Relaxed structures: Fm-3m GeTe(110) on Fd-3m La2Hf2O7(110)

3 cells of GeTe(110) on 1 of La2Hf2O7(110), with [1-1-2] along [1-10]; the film is strained by +4.3% and +4.3% in the plane and −2.1% along its normal. The learned potential PET-MAD placed the film on the substrate, for up to three pairs of terminations. DFT then relaxed up to 6 Å on each side of the interface, with the rest of the substrate held and the rest of the film rigid, and the same atoms of each slab alone.

The strained slab of Fm-3m GeTe(110) alone (33 Ge and 33 Te atoms), relaxed in r2SCAN+rVV10:
66
Lattice="7.5917 0 0 0 10.7363 0 0 0 34.56" pbc="T T F"
Te 2.031 2.763 6.967
Te 4.562 6.342 6.968
Te 7.094 9.922 6.965
Ge 6.757 4.793 7.149
Ge 1.695 8.371 7.149
Ge 4.227 1.215 7.15
Ge 0.554 1.133 8.773
Ge 3.084 4.712 8.774
Ge 5.615 8.293 8.773
Te 5.789 2.783 8.924
Te 0.727 6.362 8.924
Te 3.256 9.941 8.923
Ge 4.228 1.239 11.243
Te 2.014 2.782 11.164
Ge 6.76 4.818 11.243
Te 4.545 6.36 11.164
Ge 1.698 8.396 11.243
Te 7.075 9.938 11.164
Ge 0.678 1.046 13.165
Te 5.739 2.836 13.165
Ge 3.208 4.625 13.165
Te 0.678 6.414 13.165
Ge 5.739 8.204 13.165
Te 3.208 9.993 13.165
Ge 4.474 1.046 15.222
Te 1.943 2.836 15.222
Ge 7.004 4.625 15.222
Te 4.474 6.414 15.222
Ge 1.943 8.204 15.222
Te 7.004 9.993 15.222
Ge 0.678 1.046 17.279
Te 5.739 2.836 17.279
Ge 3.208 4.625 17.279
Te 0.678 6.414 17.279
Ge 5.739 8.204 17.279
Te 3.208 9.993 17.279
Ge 4.474 1.046 19.336
Te 1.943 2.836 19.336
Ge 7.004 4.625 19.336
Te 4.474 6.414 19.336
Ge 1.943 8.204 19.336
Te 7.004 9.993 19.336
Ge 0.678 1.046 21.393
Te 5.739 2.836 21.393
Ge 3.208 4.625 21.393
Te 0.678 6.414 21.393
Ge 5.739 8.204 21.393
Te 3.208 9.993 21.393
Ge 4.241 1.215 23.32
Ge 6.771 4.793 23.32
Ge 1.71 8.372 23.32
Te 2.024 2.775 23.41
Te 4.555 6.354 23.41
Te 7.085 9.933 23.41
Te 5.811 2.783 25.661
Te 0.75 6.362 25.661
Te 3.281 9.94 25.661
Ge 0.566 1.13 25.828
Ge 3.096 4.709 25.828
Ge 5.627 8.287 25.828
Ge 4.272 1.185 27.443
Ge 6.803 4.764 27.443
Ge 1.742 8.343 27.443
Te 2.047 2.761 27.647
Te 4.578 6.339 27.647
Te 7.109 9.918 27.647
